Relaxed crystal structures

In2AlN3 (Cmc21), relaxed in r2SCAN+rVV10:
{"group": "Cmc2_1", "cell": {"a": 3.367, "b": 17.945, "c": 5.388}, "sites": [["In", "4a", 0, 0.121, 0.0003], ["In", "4a", 0, 0.4413, 0], ["Al", "4a", 0, 0.7758, -0.0043], ["N", "4a", 0, 0.1243, 0.3993], ["N", "4a", 0, 0.4442, 0.3974], ["N", "4a", 0, 0.7652, 0.3576]]}

InAlSeS2 (P61), relaxed in r2SCAN+rVV10:
{"group": "P6_1", "cell": {"a": 6.837, "c": 17.938}, "sites": [["In", "6a", 0.3389, -0.0018, 0.164], ["Al", "6a", 0.0189, 0.3212, 0.1357], ["S", "6a", 0.343, 0.3659, 0.1818], ["S", "6a", 0.7124, -0.0022, 0.1754], ["Se", "6a", 0.952, 0.6267, 0.1527]]}
